Relaxed structures from a DFT study of AlHCp adsorbed on Al/Ni-terminated NiAl(110)

They can include metastable forms and reference structures, such as a clean host or a free molecule. Learned potentials proposed many of the starting structures, and made any amorphous part.

A slab (Al33C5H6Ni32), relaxed in rev-vdW-DF2 with the first 32 atoms held:
76
Lattice="9.9787 0 0 -3.3262 9.408 0 0 0 22.5" pbc="T T F"
Ni 0 0 6
Al 2.495 0 6
Ni 4.989 0 6
Al 7.484 0 6
Al -0.832 2.352 6
Ni 1.663 2.352 6
Al 4.158 2.352 6
Ni 6.652 2.352 6
Ni -1.663 4.704 6
Al 0.832 4.704 6
Ni 3.326 4.704 6
Al 5.821 4.704 6
Al -2.495 7.056 6
Ni 0 7.056 6
Al 2.495 7.056 6
Ni 4.989 7.056 6
Al 0.832 1.176 8.037
Ni 3.326 1.176 8.037
Al 5.821 1.176 8.037
Ni 8.316 1.176 8.037
Ni 0 3.528 8.037
Al 2.495 3.528 8.037
Ni 4.989 3.528 8.037
Al 7.484 3.528 8.037
Al -0.832 5.88 8.037
Ni 1.663 5.88 8.037
Al 4.158 5.88 8.037
Ni 6.653 5.88 8.037
Ni -1.663 8.232 8.037
Al 0.832 8.232 8.037
Ni 3.326 8.232 8.037
Al 5.821 8.232 8.037
Al -0.822 2.346 10.047
Ni 1.683 2.349 10.046
Al 0.817 4.712 10.05
Al 5.814 4.7 10.043
Ni 8.292 4.701 10.05
Ni 4.985 7.038 10.047
Ni -0.011 7.06 10.044
Al 2.478 7.069 10.046
Ni -3.319 9.403 10.041
Al 4.167 9.404 10.05
Al 2.494 0.001 10.079
Ni 4.979 0.024 10.051
Al 4.164 2.368 10.057
Ni 6.638 2.37 10.053
Ni 3.341 4.705 10.053
Al 7.474 7.047 10.091
Ni 3.359 1.23 12.044
Ni 8.358 1.156 11.981
Ni -0.013 3.527 11.978
Ni 6.602 5.805 12.037
Ni 1.626 5.915 11.98
Ni -1.667 8.233 12.006
Ni 3.327 8.227 11.977
Al 5.899 1.138 12.106
Ni 4.99 3.532 12.111
Al 7.534 3.478 12.136
Al 2.422 3.588 12.099
Al 4.086 5.921 12.133
Al 0.851 1.178 12.169
Al -0.858 5.883 12.174
Al 5.828 8.215 12.168
Al 0.823 8.255 12.17
H 5.569 4.843 12.992
Al 4.109 2.284 14.002
H 5.893 3.792 15.815
H 3.277 4.467 15.818
H 3.545 0.105 15.899
H 6.061 1.095 15.874
C 3.819 1.157 15.924
C 5.145 1.679 15.905
H 1.828 2.188 15.87
C 2.912 2.255 15.905
C 5.056 3.102 15.879
C 3.678 3.457 15.876

A slab (Al33C5H6Ni32), relaxed in rev-vdW-DF2 with the first 32 atoms held:
76
Lattice="9.9787 0 0 -3.3262 9.408 0 0 0 22.5" pbc="T T F"
Ni 0 0 6
Al 2.495 0 6
Ni 4.989 0 6
Al 7.484 0 6
Al -0.832 2.352 6
Ni 1.663 2.352 6
Al 4.158 2.352 6
Ni 6.652 2.352 6
Ni -1.663 4.704 6
Al 0.832 4.704 6
Ni 3.326 4.704 6
Al 5.821 4.704 6
Al -2.495 7.056 6
Ni 0 7.056 6
Al 2.495 7.056 6
Ni 4.989 7.056 6
Al 0.832 1.176 8.037
Ni 3.326 1.176 8.037
Al 5.821 1.176 8.037
Ni 8.316 1.176 8.037
Ni 0 3.528 8.037
Al 2.495 3.528 8.037
Ni 4.989 3.528 8.037
Al 7.484 3.528 8.037
Al -0.832 5.88 8.037
Ni 1.663 5.88 8.037
Al 4.158 5.88 8.037
Ni 6.653 5.88 8.037
Ni -1.663 8.232 8.037
Al 0.832 8.232 8.037
Ni 3.326 8.232 8.037
Al 5.821 8.232 8.037
Ni 0.002 0.004 10.035
Al -0.823 2.346 10.036
Ni 1.66 2.349 10.035
Al 4.164 2.341 10.035
Ni 3.324 4.699 10.027
Ni 0.005 7.046 10.034
Al -2.482 7.054 10.036
Ni 4.993 7.061 10.027
Ni 1.675 9.407 10.034
Ni 6.683 2.365 10.09
Al 0.836 4.704 10.065
Al 5.812 4.711 10.063
Ni 8.314 4.671 10.089
Al 2.5 7.052 10.065
Al -0.814 9.396 10.053
Al 4.159 9.404 10.066
Ni 3.363 1.167 11.974
Ni 8.389 1.184 12
Ni 0.019 3.458 11.998
Ni 4.937 3.495 11.954
Ni 1.678 5.875 11.994
Ni 6.666 5.94 11.954
Ni -1.642 8.2 11.975
Ni 3.336 8.22 11.994
Al 0.901 1.127 12.122
Al 5.851 1.157 12.163
Al 2.494 3.52 12.152
Al 7.391 3.594 12.238
Al -0.804 5.857 12.163
Al 4.168 5.873 12.156
Al 0.847 8.221 12.166
Al 5.828 8.236 12.152
H 7.52 3.499 13.943
Al 9.029 2.446 14.006
H 1.713 0.978 15.166
C 0.791 1.45 15.5
H 5.997 9.155 15.515
H 1.365 3.611 15.638
C 9.525 0.803 15.676
C 0.608 2.837 15.737
C 8.555 1.784 16.037
C -0.756 3.054 16.087
H 7.506 1.604 16.26
H -1.212 4.006 16.347

A slab (Al33C5H6Ni32), relaxed in rev-vdW-DF2 with the first 32 atoms held:
76
Lattice="9.9787 0 0 -3.3262 9.408 0 0 0 22.5" pbc="T T F"
Ni 0 0 6
Al 2.495 0 6
Ni 4.989 0 6
Al 7.484 0 6
Al -0.832 2.352 6
Ni 1.663 2.352 6
Al 4.158 2.352 6
Ni 6.652 2.352 6
Ni -1.663 4.704 6
Al 0.832 4.704 6
Ni 3.326 4.704 6
Al 5.821 4.704 6
Al -2.495 7.056 6
Ni 0 7.056 6
Al 2.495 7.056 6
Ni 4.989 7.056 6
Al 0.832 1.176 8.037
Ni 3.326 1.176 8.037
Al 5.821 1.176 8.037
Ni 8.316 1.176 8.037
Ni 0 3.528 8.037
Al 2.495 3.528 8.037
Ni 4.989 3.528 8.037
Al 7.484 3.528 8.037
Al -0.832 5.88 8.037
Ni 1.663 5.88 8.037
Al 4.158 5.88 8.037
Ni 6.653 5.88 8.037
Ni -1.663 8.232 8.037
Al 0.832 8.232 8.037
Ni 3.326 8.232 8.037
Al 5.821 8.232 8.037
Ni 4.982 0.005 10.041
Al 7.474 0.004 10.05
Al -0.815 2.339 10.046
Ni 1.674 2.348 10.044
Ni 6.657 2.37 10.047
Al 0.846 4.697 10.05
Ni 3.35 4.707 10.05
Al 5.828 4.708 10.043
Ni -0.02 7.059 10.046
Al 2.485 7.062 10.047
Al 2.495 -0.001 10.079
Al 4.168 2.361 10.091
Ni 8.3 4.703 10.053
Ni 5.004 7.037 10.053
Al 7.478 7.04 10.057
Ni -3.316 9.384 10.051
Ni 3.33 1.176 12.006
Ni 8.314 1.181 11.977
Ni 0.037 3.493 11.98
Ni 5.039 3.603 12.037
Ni 1.676 5.88 11.978
Ni -1.696 8.178 12.044
Ni 3.283 8.252 11.981
Al 7.556 3.487 12.133
Al -0.759 5.82 12.1
Al 4.108 5.93 12.136
Ni 6.652 5.876 12.111
Al 5.743 8.27 12.106
Al 0.841 1.153 12.17
Al 5.814 1.193 12.168
Al 2.521 3.526 12.174
Al 0.812 8.23 12.169
H 6.073 4.565 12.991
Al -2.446 7.125 14.003
H -1.383 5.05 15.823
H 5.92 5.426 15.809
C -1.895 6.008 15.879
C 6.674 6.206 15.877
C -1.27 7.289 15.911
H -0.2 7.478 15.88
C 6.426 7.609 15.901
H 5.449 8.086 15.867
C -2.295 8.278 15.925
H -2.142 9.354 15.903

A slab (Al33C5H6Ni32), relaxed in rev-vdW-DF2 with the first 32 atoms held:
76
Lattice="9.9787 0 0 -3.3262 9.408 0 0 0 22.5" pbc="T T F"
Ni 0 0 6
Al 2.495 0 6
Ni 4.989 0 6
Al 7.484 0 6
Al -0.832 2.352 6
Ni 1.663 2.352 6
Al 4.158 2.352 6
Ni 6.652 2.352 6
Ni -1.663 4.704 6
Al 0.832 4.704 6
Ni 3.326 4.704 6
Al 5.821 4.704 6
Al -2.495 7.056 6
Ni 0 7.056 6
Al 2.495 7.056 6
Ni 4.989 7.056 6
Al 0.832 1.176 8.037
Ni 3.326 1.176 8.037
Al 5.821 1.176 8.037
Ni 8.316 1.176 8.037
Ni 0 3.528 8.037
Al 2.495 3.528 8.037
Ni 4.989 3.528 8.037
Al 7.484 3.528 8.037
Al -0.832 5.88 8.037
Ni 1.663 5.88 8.037
Al 4.158 5.88 8.037
Ni 6.653 5.88 8.037
Ni -1.663 8.232 8.037
Al 0.832 8.232 8.037
Ni 3.326 8.232 8.037
Al 5.821 8.232 8.037
Al 2.482 0.003 10.036
Ni 9.973 0.011 10.034
Ni 6.654 2.357 10.027
Ni -1.661 4.707 10.034
Al 0.822 4.711 10.036
Al 5.814 4.715 10.036
Ni -0.002 7.053 10.035
Ni 4.978 7.058 10.034
Ni 1.659 9.405 10.026
Al 7.478 0.004 10.065
Al 4.166 2.346 10.062
Ni 1.665 2.386 10.09
Al 9.142 2.352 10.065
Ni 3.295 4.691 10.089
Al 2.493 7.061 10.065
Al 7.466 7.069 10.053
Ni 3.313 1.118 11.955
Ni 8.301 1.181 11.994
Ni -0.019 3.6 11.999
Ni 5.039 3.56 11.955
Ni 1.589 5.875 11.998
Ni 6.615 5.889 11.975
Ni 3.316 8.244 11.994
Ni -1.684 8.264 11.974
Al -0.902 5.929 12.117
Al 0.804 1.199 12.162
Al 5.81 1.184 12.156
Al 2.585 3.464 12.239
Al 7.484 3.535 12.15
Al 4.127 5.898 12.162
Al 0.825 8.23 12.151
Al 5.806 8.243 12.166
H 2.446 3.557 13.944
Al 0.95 4.625 14.008
H -0.783 7.048 15.18
H 8.093 4.605 15.35
C -0.278 6.141 15.506
C -0.856 4.858 15.592
C 1.107 6.029 15.82
H 1.834 6.838 15.818
C 0.161 3.93 15.965
H 0.033 2.861 16.121
C 1.377 4.666 16.142
H 2.337 4.255 16.442

A slab (Al33C5H6Ni32), relaxed in rev-vdW-DF2 with the first 32 atoms held:
76
Lattice="9.9787 0 0 -3.3262 9.408 0 0 0 22.5" pbc="T T F"
Ni 0 0 6
Al 2.495 0 6
Ni 4.989 0 6
Al 7.484 0 6
Al -0.832 2.352 6
Ni 1.663 2.352 6
Al 4.158 2.352 6
Ni 6.652 2.352 6
Ni -1.663 4.704 6
Al 0.832 4.704 6
Ni 3.326 4.704 6
Al 5.821 4.704 6
Al -2.495 7.056 6
Ni 0 7.056 6
Al 2.495 7.056 6
Ni 4.989 7.056 6
Al 0.832 1.176 8.037
Ni 3.326 1.176 8.037
Al 5.821 1.176 8.037
Ni 8.316 1.176 8.037
Ni 0 3.528 8.037
Al 2.495 3.528 8.037
Ni 4.989 3.528 8.037
Al 7.484 3.528 8.037
Al -0.832 5.88 8.037
Ni 1.663 5.88 8.037
Al 4.158 5.88 8.037
Ni 6.653 5.88 8.037
Ni -1.663 8.232 8.037
Al 0.832 8.232 8.037
Ni 3.326 8.232 8.037
Al 5.821 8.232 8.037
Al 2.48 0.008 10.05
Ni 6.648 2.334 10.047
Ni 1.652 2.357 10.044
Al 4.141 2.365 10.046
Ni -1.656 4.699 10.041
Al 5.83 4.7 10.05
Al -2.485 7.05 10.047
Ni 0.02 7.053 10.046
Al 4.151 9.404 10.043
Ni 6.629 9.405 10.05
Ni 5.004 0.001 10.053
Al 9.137 2.343 10.091
Al 0.831 4.705 10.079
Ni 3.316 4.728 10.052
Al 2.501 7.072 10.057
Ni 4.975 7.075 10.053
Ni 8.266 1.101 12.037
Ni 3.289 1.211 11.98
Ni -0.004 3.528 12.006
Ni 4.99 3.523 11.977
Ni 1.696 5.934 12.044
Ni 6.695 5.86 11.981
Ni -1.676 8.232 11.978
Al 5.749 1.217 12.133
Al 4.236 5.842 12.106
Ni 3.326 8.236 12.111
Al 5.871 8.182 12.137
Al 0.759 8.292 12.099
Al 0.806 1.179 12.174
Al 7.491 3.511 12.168
Al 2.486 3.551 12.17
Al -0.812 5.882 12.169
H 7.232 0.139 12.991
Al 2.445 6.988 14.003
H 4.066 8.676 15.811
H 1.395 9.074 15.819
H 2.117 4.766 15.905
C 2.279 5.84 15.927
H 4.514 6.012 15.872
C 3.542 6.498 15.904
H 0.192 6.657 15.876
C 1.263 6.837 15.909
C 3.306 7.902 15.877
C 1.899 8.112 15.877
